Relaxed structures from a DFT study of atomic Cl adsorbed on Mo(110) precovered with 7.1 N per nm²

They can include metastable forms and reference structures, such as a clean host or a free molecule. Learned potentials proposed many of the starting structures, and made any amorphous part.

A slab (Mo64N8), relaxed in rev-vdW-DF2 with the first 32 atoms held:
72
Lattice="10.9074 0 0 -3.6358 10.2836 0 0 0 22.5" pbc="T T F"
Mo 0 0 6
Mo 2.727 0 6
Mo 5.454 0 6
Mo 8.181 0 6
Mo -0.909 2.571 6
Mo 1.818 2.571 6
Mo 4.545 2.571 6
Mo 7.272 2.571 6
Mo -1.818 5.142 6
Mo 0.909 5.142 6
Mo 3.636 5.142 6
Mo 6.363 5.142 6
Mo -2.727 7.713 6
Mo 0 7.713 6
Mo 2.727 7.713 6
Mo 5.454 7.713 6
Mo 0.909 1.285 8.226
Mo 3.636 1.285 8.226
Mo 6.363 1.285 8.226
Mo 9.089 1.285 8.226
Mo 0 3.856 8.226
Mo 2.727 3.856 8.226
Mo 5.454 3.856 8.226
Mo 8.181 3.856 8.226
Mo -0.909 6.427 8.226
Mo 1.818 6.427 8.226
Mo 4.545 6.427 8.226
Mo 7.272 6.427 8.226
Mo -1.818 8.998 8.226
Mo 0.909 8.998 8.226
Mo 3.636 8.998 8.226
Mo 6.363 8.998 8.226
Mo 0 0 10.398
Mo 5.454 0 10.417
Mo -1.818 5.142 10.397
Mo 3.636 5.142 10.426
Mo 2.708 0.005 10.476
Mo 7.27 2.542 10.457
Mo 1.822 2.61 10.451
Mo 4.548 2.573 10.462
Mo 6.396 5.133 10.463
Mo 0.876 5.151 10.463
Mo 0.002 7.742 10.457
Mo 2.724 7.711 10.462
Mo 5.45 7.674 10.451
Mo 4.564 10.279 10.476
Mo -0.909 2.568 10.552
Mo -2.727 7.715 10.552
Mo 3.717 1.323 12.647
Mo 5.402 3.844 12.646
Mo 1.87 6.439 12.646
Mo 3.554 8.961 12.647
Mo 6.412 1.153 12.691
Mo 1.015 1.573 12.694
Mo 8.06 3.55 12.713
Mo 2.686 3.949 12.706
Mo -0.179 4.105 12.743
Mo 7.45 6.179 12.743
Mo 4.586 6.335 12.706
Mo -0.788 6.733 12.713
Mo 6.257 8.711 12.694
Mo 0.86 9.131 12.691
Mo 9.275 1.025 12.756
Mo -2.003 9.258 12.756
N 0 0 13.445
N -1.818 5.142 13.402
N 7.824 1.928 13.774
N 4.236 2.826 13.765
N 1.226 3.187 13.768
N 6.045 7.097 13.768
N 3.036 7.458 13.765
N -0.553 8.356 13.774

A slab (Mo64N8), relaxed in rev-vdW-DF2 with the first 32 atoms held:
72
Lattice="10.9074 0 0 -3.6358 10.2836 0 0 0 22.5" pbc="T T F"
Mo 0 0 6
Mo 2.727 0 6
Mo 5.454 0 6
Mo 8.181 0 6
Mo -0.909 2.571 6
Mo 1.818 2.571 6
Mo 4.545 2.571 6
Mo 7.272 2.571 6
Mo -1.818 5.142 6
Mo 0.909 5.142 6
Mo 3.636 5.142 6
Mo 6.363 5.142 6
Mo -2.727 7.713 6
Mo 0 7.713 6
Mo 2.727 7.713 6
Mo 5.454 7.713 6
Mo 0.909 1.285 8.226
Mo 3.636 1.285 8.226
Mo 6.363 1.285 8.226
Mo 9.089 1.285 8.226
Mo 0 3.856 8.226
Mo 2.727 3.856 8.226
Mo 5.454 3.856 8.226
Mo 8.181 3.856 8.226
Mo -0.909 6.427 8.226
Mo 1.818 6.427 8.226
Mo 4.545 6.427 8.226
Mo 7.272 6.427 8.226
Mo -1.818 8.998 8.226
Mo 0.909 8.998 8.226
Mo 3.636 8.998 8.226
Mo 6.363 8.998 8.226
Mo 0.003 0.005 10.398
Mo -1.815 5.147 10.399
Mo 3.631 5.129 10.42
Mo 1.813 10.271 10.42
Mo 2.705 0.007 10.479
Mo 7.268 2.541 10.451
Mo 1.821 2.608 10.457
Mo 4.55 2.564 10.463
Mo 0.888 5.149 10.479
Mo 6.396 5.137 10.459
Mo 0.003 7.749 10.457
Mo 2.732 7.707 10.463
Mo 5.45 7.683 10.451
Mo 4.578 10.279 10.459
Mo -0.909 2.572 10.553
Mo -2.727 7.714 10.553
Mo 5.39 3.85 12.649
Mo 3.572 8.992 12.649
Mo 6.417 1.142 12.662
Mo 3.709 1.315 12.654
Mo 1.019 1.57 12.699
Mo 8.058 3.554 12.707
Mo 2.691 3.94 12.732
Mo -0.178 4.103 12.749
Mo 4.6 6.283 12.662
Mo 1.891 6.457 12.653
Mo -0.8 6.712 12.7
Mo 6.24 8.696 12.707
Mo 0.872 9.082 12.731
Mo -1.996 9.245 12.749
Mo 9.273 1.031 12.753
Mo 7.456 6.172 12.753
N 9.087 5.131 13.424
N 7.268 10.274 13.423
N 7.814 1.933 13.763
N 4.258 2.804 13.773
N 1.227 3.185 13.78
N 5.997 7.076 13.763
N 2.439 7.946 13.772
N -0.592 8.326 13.78

A slab (Mo64N8), relaxed in rev-vdW-DF2 with the first 32 atoms held:
72
Lattice="10.9074 0 0 -3.6358 10.2836 0 0 0 22.5" pbc="T T F"
Mo 0 0 6
Mo 2.727 0 6
Mo 5.454 0 6
Mo 8.181 0 6
Mo -0.909 2.571 6
Mo 1.818 2.571 6
Mo 4.545 2.571 6
Mo 7.272 2.571 6
Mo -1.818 5.142 6
Mo 0.909 5.142 6
Mo 3.636 5.142 6
Mo 6.363 5.142 6
Mo -2.727 7.713 6
Mo 0 7.713 6
Mo 2.727 7.713 6
Mo 5.454 7.713 6
Mo 0.909 1.285 8.226
Mo 3.636 1.285 8.226
Mo 6.363 1.285 8.226
Mo 9.089 1.285 8.226
Mo 0 3.856 8.226
Mo 2.727 3.856 8.226
Mo 5.454 3.856 8.226
Mo 8.181 3.856 8.226
Mo -0.909 6.427 8.226
Mo 1.818 6.427 8.226
Mo 4.545 6.427 8.226
Mo 7.272 6.427 8.226
Mo -1.818 8.998 8.226
Mo 0.909 8.998 8.226
Mo 3.636 8.998 8.226
Mo 6.363 8.998 8.226
Mo 0.003 0.005 10.398
Mo -1.815 5.147 10.398
Mo 3.631 5.129 10.42
Mo 1.813 10.271 10.42
Mo 2.705 0.007 10.479
Mo 7.268 2.541 10.451
Mo 1.821 2.607 10.457
Mo 4.549 2.564 10.463
Mo 0.888 5.149 10.48
Mo 6.396 5.138 10.459
Mo 0.003 7.749 10.457
Mo 2.731 7.706 10.463
Mo 5.45 7.683 10.451
Mo 4.578 10.279 10.46
Mo -0.909 2.572 10.553
Mo -2.727 7.714 10.553
Mo 5.391 3.849 12.649
Mo 3.572 8.991 12.649
Mo 6.417 1.143 12.662
Mo 3.709 1.315 12.653
Mo 1.019 1.569 12.699
Mo 8.058 3.553 12.707
Mo 2.692 3.939 12.732
Mo -0.177 4.102 12.749
Mo 4.601 6.284 12.661
Mo 1.892 6.457 12.654
Mo -0.799 6.711 12.7
Mo 6.24 8.695 12.707
Mo 0.873 9.082 12.731
Mo -1.996 9.244 12.749
Mo 9.274 1.03 12.753
Mo 7.457 6.171 12.753
N 9.088 5.13 13.424
N 7.269 10.272 13.424
N 7.815 1.932 13.763
N 4.26 2.803 13.773
N 1.228 3.183 13.78
N 5.998 7.074 13.763
N 2.44 7.947 13.773
N -0.591 8.325 13.78

A slab (ClMo64N8), relaxed in rev-vdW-DF2 with the first 32 atoms held:
73
Lattice="10.9074 0 0 -3.6358 10.2836 0 0 0 22.5" pbc="T T F"
Mo 0 0 6
Mo 2.727 0 6
Mo 5.454 0 6
Mo 8.181 0 6
Mo -0.909 2.571 6
Mo 1.818 2.571 6
Mo 4.545 2.571 6
Mo 7.272 2.571 6
Mo -1.818 5.142 6
Mo 0.909 5.142 6
Mo 3.636 5.142 6
Mo 6.363 5.142 6
Mo -2.727 7.713 6
Mo 0 7.713 6
Mo 2.727 7.713 6
Mo 5.454 7.713 6
Mo 0.909 1.285 8.226
Mo 3.636 1.285 8.226
Mo 6.363 1.285 8.226
Mo 9.089 1.285 8.226
Mo 0 3.856 8.226
Mo 2.727 3.856 8.226
Mo 5.454 3.856 8.226
Mo 8.181 3.856 8.226
Mo -0.909 6.427 8.226
Mo 1.818 6.427 8.226
Mo 4.545 6.427 8.226
Mo 7.272 6.427 8.226
Mo -1.818 8.998 8.226
Mo 0.909 8.998 8.226
Mo 3.636 8.998 8.226
Mo 6.363 8.998 8.226
Mo 2.731 0.005 10.433
Mo 4.552 2.546 10.435
Mo -0.913 2.593 10.448
Mo 1.814 2.573 10.449
Mo 0.917 5.149 10.447
Mo 6.368 5.145 10.394
Mo 2.746 7.671 10.427
Mo 8.158 7.754 10.428
Mo 4.54 10.274 10.398
Mo 10.884 0.005 10.455
Mo 7.271 2.559 10.541
Mo -1.818 5.144 10.497
Mo 3.658 5.151 10.462
Mo 0.014 7.722 10.469
Mo 1.823 10.266 10.515
Mo 5.466 7.71 10.55
Mo -0.922 6.482 12.547
Mo 0.939 1.311 12.617
Mo 2.75 3.791 12.608
Mo 0.926 8.928 12.579
Mo 9.216 1.58 12.723
Mo 5.347 3.515 12.687
Mo 8.041 4.091 12.717
Mo 4.731 6.128 12.735
Mo 7.398 6.747 12.732
Mo 3.531 8.677 12.708
Mo -1.808 9.133 12.69
Mo 6.23 9.252 12.734
Mo 6.571 1.013 12.765
Mo 3.649 1.199 12.777
Mo 0.011 3.969 12.818
Mo 1.843 6.327 12.854
N 6.393 5.113 13.35
N 4.58 10.249 13.411
N 2.025 2.423 13.75
N 5.221 1.924 13.811
N 9.406 3.178 13.799
N 0.351 5.643 13.844
N 3.387 7.064 13.804
N 7.626 8.354 13.793
Cl -0.24 9.659 14.633

A slab (ClMo64N8), relaxed in rev-vdW-DF2 with the first 32 atoms held:
73
Lattice="10.9074 0 0 -3.6358 10.2836 0 0 0 22.5" pbc="T T F"
Mo 0 0 6
Mo 2.727 0 6
Mo 5.454 0 6
Mo 8.181 0 6
Mo -0.909 2.571 6
Mo 1.818 2.571 6
Mo 4.545 2.571 6
Mo 7.272 2.571 6
Mo -1.818 5.142 6
Mo 0.909 5.142 6
Mo 3.636 5.142 6
Mo 6.363 5.142 6
Mo -2.727 7.713 6
Mo 0 7.713 6
Mo 2.727 7.713 6
Mo 5.454 7.713 6
Mo 0.909 1.285 8.226
Mo 3.636 1.285 8.226
Mo 6.363 1.285 8.226
Mo 9.089 1.285 8.226
Mo 0 3.856 8.226
Mo 2.727 3.856 8.226
Mo 5.454 3.856 8.226
Mo 8.181 3.856 8.226
Mo -0.909 6.427 8.226
Mo 1.818 6.427 8.226
Mo 4.545 6.427 8.226
Mo 7.272 6.427 8.226
Mo -1.818 8.998 8.226
Mo 0.909 8.998 8.226
Mo 3.636 8.998 8.226
Mo 6.363 8.998 8.226
Mo 8.185 0.01 10.399
Mo 4.568 2.529 10.428
Mo 9.979 2.613 10.427
Mo 0.9 5.136 10.447
Mo 6.357 5.139 10.394
Mo -2.735 7.739 10.435
Mo 0.003 7.711 10.449
Mo 2.73 7.69 10.448
Mo -0.913 10.279 10.433
Mo -0.005 0.018 10.514
Mo 1.804 2.562 10.469
Mo 7.26 2.574 10.55
Mo 3.636 5.138 10.496
Mo 9.067 5.134 10.462
Mo 5.454 7.725 10.541
Mo 1.842 10.279 10.454
Mo 2.741 3.802 12.547
Mo 0.893 1.355 12.579
Mo -0.934 6.491 12.608
Mo 0.878 8.973 12.616
Mo 6.496 1.031 12.734
Mo 3.627 1.151 12.69
Mo 9.194 1.607 12.707
Mo 5.327 3.536 12.732
Mo 7.995 4.154 12.736
Mo 4.685 6.192 12.717
Mo 7.378 6.768 12.688
Mo 3.509 8.704 12.722
Mo 1.807 6.315 12.819
Mo -1.831 9.085 12.776
Mo 6.154 9.27 12.764
Mo -0.026 3.956 12.852
N 8.147 0.033 13.411
N 6.334 5.168 13.351
N -0.209 7.861 13.748
N 5.102 1.928 13.792
N 9.34 3.217 13.804
N 1.466 4.64 13.843
N 3.322 7.104 13.798
N 7.504 8.358 13.811
Cl 2.054 0.631 14.635

A slab (ClMo64N8), relaxed in rev-vdW-DF2 with the first 32 atoms held:
73
Lattice="10.9074 0 0 -3.6358 10.2836 0 0 0 22.5" pbc="T T F"
Mo 0 0 6
Mo 2.727 0 6
Mo 5.454 0 6
Mo 8.181 0 6
Mo -0.909 2.571 6
Mo 1.818 2.571 6
Mo 4.545 2.571 6
Mo 7.272 2.571 6
Mo -1.818 5.142 6
Mo 0.909 5.142 6
Mo 3.636 5.142 6
Mo 6.363 5.142 6
Mo -2.727 7.713 6
Mo 0 7.713 6
Mo 2.727 7.713 6
Mo 5.454 7.713 6
Mo 0.909 1.285 8.226
Mo 3.636 1.285 8.226
Mo 6.363 1.285 8.226
Mo 9.089 1.285 8.226
Mo 0 3.856 8.226
Mo 2.727 3.856 8.226
Mo 5.454 3.856 8.226
Mo 8.181 3.856 8.226
Mo -0.909 6.427 8.226
Mo 1.818 6.427 8.226
Mo 4.545 6.427 8.226
Mo 7.272 6.427 8.226
Mo -1.818 8.998 8.226
Mo 0.909 8.998 8.226
Mo 3.636 8.998 8.226
Mo 6.363 8.998 8.226
Mo 8.13 0.013 10.417
Mo 4.549 2.575 10.408
Mo 9.989 2.573 10.385
Mo 0.94 5.148 10.43
Mo 6.424 5.126 10.441
Mo 2.737 7.72 10.443
Mo -0.939 10.26 10.446
Mo 5.449 0.02 10.461
Mo 10.893 0.018 10.481
Mo 1.826 2.547 10.521
Mo 3.646 5.135 10.502
Mo 9.094 5.122 10.476
Mo 0.011 7.71 10.453
Mo 5.459 7.714 10.46
Mo 8.179 7.707 10.456
Mo 7.269 2.574 10.566
Mo 4.636 6.422 12.546
Mo 6.299 9.025 12.541
Mo 0.693 1.358 12.613
Mo -0.843 6.449 12.601
Mo 0.855 8.996 12.625
Mo 3.4 1.012 12.697
Mo 8.854 1.111 12.713
Mo 6.015 1.369 12.742
Mo 3.026 3.76 12.727
Mo 0.265 4.023 12.692
Mo 8.524 3.807 12.752
Mo 5.731 4.068 12.768
Mo 1.925 6.439 12.802
Mo -1.874 8.968 12.781
Mo 3.543 8.981 12.825
Mo 7.382 6.475 12.863
N -0.902 2.583 13.439
N 4.526 2.587 13.424
N 7.372 0.407 13.77
N 1.714 4.743 13.778
N 7.196 4.787 13.832
N 3.389 7.348 13.815
N -0.219 7.851 13.753
N 7.482 8.13 13.829
Cl 1.905 0.51 14.643

A slab (Mo64N8), relaxed in rev-vdW-DF2 with the first 32 atoms held:
72
Lattice="10.9074 0 0 -3.6358 10.2836 0 0 0 22.5" pbc="T T F"
Mo 0 0 6
Mo 2.727 0 6
Mo 5.454 0 6
Mo 8.181 0 6
Mo -0.909 2.571 6
Mo 1.818 2.571 6
Mo 4.545 2.571 6
Mo 7.272 2.571 6
Mo -1.818 5.142 6
Mo 0.909 5.142 6
Mo 3.636 5.142 6
Mo 6.363 5.142 6
Mo -2.727 7.713 6
Mo 0 7.713 6
Mo 2.727 7.713 6
Mo 5.454 7.713 6
Mo 0.909 1.285 8.226
Mo 3.636 1.285 8.226
Mo 6.363 1.285 8.226
Mo 9.089 1.285 8.226
Mo 0 3.856 8.226
Mo 2.727 3.856 8.226
Mo 5.454 3.856 8.226
Mo 8.181 3.856 8.226
Mo -0.909 6.427 8.226
Mo 1.818 6.427 8.226
Mo 4.545 6.427 8.226
Mo 7.272 6.427 8.226
Mo -1.818 8.998 8.226
Mo 0.909 8.998 8.226
Mo 3.636 8.998 8.226
Mo 6.363 8.998 8.226
Mo 2.724 0.006 10.406
Mo 4.544 2.533 10.448
Mo -0.915 2.592 10.446
Mo 0.916 5.147 10.449
Mo 6.369 5.148 10.394
Mo 2.751 7.662 10.434
Mo -2.74 7.754 10.433
Mo 4.54 10.273 10.399
Mo 10.874 0.015 10.462
Mo 1.806 2.572 10.457
Mo 7.262 2.558 10.544
Mo 3.659 5.143 10.47
Mo 9.086 5.146 10.496
Mo 0.021 7.717 10.467
Mo 1.833 10.25 10.502
Mo 5.469 7.712 10.557
Mo 0.979 1.306 12.638
Mo 2.743 3.787 12.623
Mo -0.918 6.504 12.568
Mo 0.837 8.973 12.56
Mo -1.815 9.094 12.642
Mo 3.698 1.181 12.729
Mo 9.229 1.569 12.707
Mo 5.364 3.553 12.704
Mo 8.029 4.086 12.721
Mo 4.732 6.138 12.749
Mo 7.393 6.732 12.742
Mo 3.517 8.686 12.696
Mo 6.212 9.252 12.738
Mo 6.569 1.024 12.753
Mo -0.009 3.986 12.806
Mo 1.844 6.316 12.855
N 6.391 5.126 13.413
N 4.562 10.259 13.409
N 5.161 1.93 13.784
N 2.138 2.351 13.752
N 9.403 3.173 13.788
N 3.367 7.082 13.8
N 7.664 8.364 13.768
N 0.352 5.634 13.852
